Relaxed structures from a DFT study of MoCl adsorbed on Si-terminated Mo5Si3(110)

They can include metastable forms and reference structures, such as a clean host or a free molecule. Learned potentials proposed many of the starting structures, and made any amorphous part.

A slab (ClMo31Si24), relaxed in rev-vdW-DF2 with the first 21 atoms held:
56
Lattice="10.0396 0 0 -0.743 10.012 0 0 0 22.5" pbc="T T F"
Si 9.141 0.834 6
Si 7.344 2.503 6
Si 5.547 4.172 6
Si 3.75 5.84 6
Si 1.953 7.509 6
Si 0.156 9.178 6
Mo 6.842 0.161 7.01
Mo 1.4 1.508 7.01
Mo 3.248 3.498 7.01
Mo 7.846 4.845 7.01
Mo -0.346 6.835 7.01
Mo 4.251 8.183 7.01
Si 4.121 0.834 7.129
Si 0.527 4.172 7.129
Si 6.973 7.509 7.129
Mo 8.93 2.409 8.058
Mo 5.758 2.597 8.058
Mo 5.335 5.746 8.058
Mo 2.164 5.935 8.058
Mo 1.741 9.083 8.058
Mo 8.61 9.272 8.058
Mo 4.993 0.008 9.435
Si 0.778 0.837 9.37
Si 7.468 0.824 9.391
Mo 3.239 1.649 9.432
Mo 1.404 3.351 9.432
Si 3.863 4.161 9.374
Si 7.215 4.163 9.375
Mo -0.361 4.98 9.435
Mo 7.855 6.681 9.435
Si 0.271 7.51 9.391
Si 3.617 7.503 9.375
Mo 6.082 8.327 9.436
Mo 8.933 2.433 10.748
Mo 5.749 2.557 10.719
Mo 5.318 5.727 10.722
Mo 2.124 5.921 10.719
Mo 1.766 9.088 10.75
Mo 8.61 9.271 10.688
Mo 1.418 1.525 11.718
Mo 3.251 3.5 11.738
Mo 7.864 4.833 11.733
Mo 4.239 8.201 11.732
Mo 6.824 0.117 11.769
Mo -0.387 6.809 11.765
Si 6.92 7.449 11.783
Si 4.12 0.836 11.855
Si 0.529 4.169 11.856
Si 9.19 0.881 12.823
Si 7.31 2.484 12.771
Si 5.542 4.162 12.758
Si 3.74 5.834 12.758
Si 1.937 7.472 12.772
Si 0.197 9.227 12.825
Mo 7.998 8.619 13.568
Cl 7.509 8.114 15.714

A slab (ClMo31Si24), relaxed in rev-vdW-DF2 with the first 21 atoms held:
56
Lattice="10.0396 0 0 -0.743 10.012 0 0 0 22.5" pbc="T T F"
Si 9.141 0.834 6
Si 7.344 2.503 6
Si 5.547 4.172 6
Si 3.75 5.84 6
Si 1.953 7.509 6
Si 0.156 9.178 6
Mo 6.842 0.161 7.01
Mo 1.4 1.508 7.01
Mo 3.248 3.498 7.01
Mo 7.846 4.845 7.01
Mo -0.346 6.835 7.01
Mo 4.251 8.183 7.01
Si 4.121 0.834 7.129
Si 0.527 4.172 7.129
Si 6.973 7.509 7.129
Mo 8.93 2.409 8.058
Mo 5.758 2.597 8.058
Mo 5.335 5.746 8.058
Mo 2.164 5.935 8.058
Mo 1.741 9.083 8.058
Mo 8.61 9.272 8.058
Mo 5.003 0.006 9.436
Si 0.766 0.828 9.375
Si 7.458 0.835 9.391
Mo 3.23 1.653 9.436
Mo 1.399 3.345 9.435
Si 3.875 4.162 9.391
Si 7.223 4.175 9.37
Mo -0.356 4.986 9.432
Mo 7.85 6.689 9.432
Si 0.269 7.498 9.374
Si 3.62 7.5 9.375
Mo 6.083 8.317 9.435
Mo 8.954 2.413 10.749
Mo 5.759 2.598 10.688
Mo 5.338 5.771 10.749
Mo 2.154 5.893 10.718
Mo 1.723 9.064 10.722
Mo 8.569 9.259 10.718
Mo 1.387 1.526 11.733
Mo 7.862 4.863 11.718
Mo -0.344 6.838 11.738
Mo 4.27 8.171 11.733
Mo 6.8 0.137 11.767
Si 4.067 0.776 11.782
Mo 3.227 3.454 11.767
Si 0.524 4.173 11.856
Si 6.974 7.507 11.856
Si 9.124 0.797 12.771
Si 7.386 2.554 12.823
Si 5.594 4.217 12.823
Si 3.714 5.821 12.771
Si 1.947 7.498 12.758
Si 0.145 9.171 12.758
Mo 5.149 1.941 13.569
Cl 4.67 1.434 15.718

A slab (ClMo31Si24), relaxed in rev-vdW-DF2 with the first 21 atoms held:
56
Lattice="10.0396 0 0 -0.743 10.012 0 0 0 22.5" pbc="T T F"
Si 9.141 0.834 6
Si 7.344 2.503 6
Si 5.547 4.172 6
Si 3.75 5.84 6
Si 1.953 7.509 6
Si 0.156 9.178 6
Mo 6.842 0.161 7.01
Mo 1.4 1.508 7.01
Mo 3.248 3.498 7.01
Mo 7.846 4.845 7.01
Mo -0.346 6.835 7.01
Mo 4.251 8.183 7.01
Si 4.121 0.834 7.129
Si 0.527 4.172 7.129
Si 6.973 7.509 7.129
Mo 8.93 2.409 8.058
Mo 5.758 2.597 8.058
Mo 5.335 5.746 8.058
Mo 2.164 5.935 8.058
Mo 1.741 9.083 8.058
Mo 8.61 9.272 8.058
Mo 5.021 0.002 9.397
Si 0.768 0.837 9.391
Si 7.462 0.849 9.399
Mo 3.232 1.655 9.447
Mo 1.411 3.343 9.438
Si 3.883 4.148 9.405
Si 7.221 4.161 9.375
Mo -0.357 4.986 9.416
Mo 7.853 6.681 9.427
Si 0.273 7.492 9.371
Si 3.626 7.5 9.373
Mo 6.096 8.321 9.425
Mo 5.335 5.769 10.741
Mo 2.174 5.892 10.728
Mo 1.708 9.057 10.727
Mo 8.585 9.259 10.731
Mo 8.967 2.398 10.771
Mo 5.742 2.622 10.757
Si 4.142 0.674 11.686
Mo 7.869 4.845 11.715
Mo -0.339 6.835 11.734
Mo 4.284 8.168 11.721
Mo 6.84 0.119 11.753
Mo 1.404 1.517 11.822
Si 0.478 4.218 11.797
Mo 3.171 3.487 11.861
Si 6.987 7.495 11.85
Si 9.128 0.795 12.799
Si 5.63 4.286 12.838
Si 3.742 5.861 12.794
Si 1.956 7.496 12.752
Si 0.135 9.147 12.776
Si 7.386 2.519 12.858
Mo 5.046 2.008 13.41
Cl 2.592 2.409 14.036

A slab (ClMo31Si24), relaxed in rev-vdW-DF2 with the first 21 atoms held:
56
Lattice="10.0396 0 0 -0.743 10.012 0 0 0 22.5" pbc="T T F"
Si 9.141 0.834 6
Si 7.344 2.503 6
Si 5.547 4.172 6
Si 3.75 5.84 6
Si 1.953 7.509 6
Si 0.156 9.178 6
Mo 6.842 0.161 7.01
Mo 1.4 1.508 7.01
Mo 3.248 3.498 7.01
Mo 7.846 4.845 7.01
Mo -0.346 6.835 7.01
Mo 4.251 8.183 7.01
Si 4.121 0.834 7.129
Si 0.527 4.172 7.129
Si 6.973 7.509 7.129
Mo 8.93 2.409 8.058
Mo 5.758 2.597 8.058
Mo 5.335 5.746 8.058
Mo 2.164 5.935 8.058
Mo 1.741 9.083 8.058
Mo 8.61 9.272 8.058
Mo 5.004 0.02 9.432
Si 0.773 0.844 9.391
Si 7.464 0.831 9.37
Mo 3.249 1.661 9.435
Mo 1.418 3.353 9.435
Si 3.881 4.178 9.375
Si 7.23 4.171 9.391
Mo -0.355 5 9.436
Mo 7.862 6.701 9.435
Si 0.286 7.518 9.375
Si 3.637 7.52 9.374
Mo 6.095 8.329 9.432
Mo 8.928 2.407 10.688
Mo 5.733 2.593 10.749
Mo 5.376 5.759 10.717
Mo 2.182 5.955 10.722
Mo 1.752 9.125 10.718
Mo 8.606 9.247 10.75
Mo 6.826 0.143 11.718
Mo 3.261 3.481 11.732
Mo -0.365 6.847 11.733
Mo 4.249 8.18 11.738
Mo 1.422 1.552 11.767
Si 0.583 4.228 11.781
Mo 7.889 4.869 11.768
Si 4.124 0.833 11.856
Si 6.97 7.511 11.855
Si 9.095 0.791 12.823
Si 7.301 2.452 12.824
Si 5.563 4.209 12.771
Si 3.761 5.847 12.758
Si 1.959 7.521 12.758
Si 0.191 9.198 12.771
Mo 9.537 3.068 13.569
Cl -0.026 3.599 15.712

A slab (ClMo31Si24), relaxed in rev-vdW-DF2 with the first 21 atoms held:
56
Lattice="10.0396 0 0 -0.743 10.012 0 0 0 22.5" pbc="T T F"
Si 9.141 0.834 6
Si 7.344 2.503 6
Si 5.547 4.172 6
Si 3.75 5.84 6
Si 1.953 7.509 6
Si 0.156 9.178 6
Mo 6.842 0.161 7.01
Mo 1.4 1.508 7.01
Mo 3.248 3.498 7.01
Mo 7.846 4.845 7.01
Mo -0.346 6.835 7.01
Mo 4.251 8.183 7.01
Si 4.121 0.834 7.129
Si 0.527 4.172 7.129
Si 6.973 7.509 7.129
Mo 8.93 2.409 8.058
Mo 5.758 2.597 8.058
Mo 5.335 5.746 8.058
Mo 2.164 5.935 8.058
Mo 1.741 9.083 8.058
Mo 8.61 9.272 8.058
Mo 5.012 0.016 9.436
Si 0.784 0.834 9.391
Si 7.476 0.841 9.375
Mo 3.239 1.662 9.436
Mo 1.416 3.364 9.435
Si 3.879 4.181 9.375
Si 7.231 4.183 9.374
Mo -0.35 4.992 9.432
Mo 7.855 6.695 9.432
Si 0.276 7.506 9.37
Si 3.625 7.518 9.391
Mo 6.101 8.336 9.435
Mo 8.97 2.422 10.718
Mo 5.776 2.617 10.722
Mo 5.346 5.787 10.718
Mo 2.161 5.909 10.749
Mo 1.74 9.083 10.688
Mo 8.585 9.267 10.749
Mo 6.855 0.143 11.733
Mo 3.23 3.509 11.733
Mo 7.843 4.843 11.738
Mo -0.363 6.818 11.718
Si 4.175 0.893 11.782
Mo 1.443 1.533 11.767
Mo 4.272 8.227 11.767
Si 0.525 4.174 11.855
Si 6.975 7.507 11.855
Si 9.158 0.872 12.771
Si 7.355 2.509 12.758
Si 5.553 4.183 12.758
Si 3.786 5.86 12.771
Si 1.905 7.463 12.823
Si 0.115 9.128 12.824
Mo 2.354 9.737 13.569
Cl 3.59 0.237 15.713
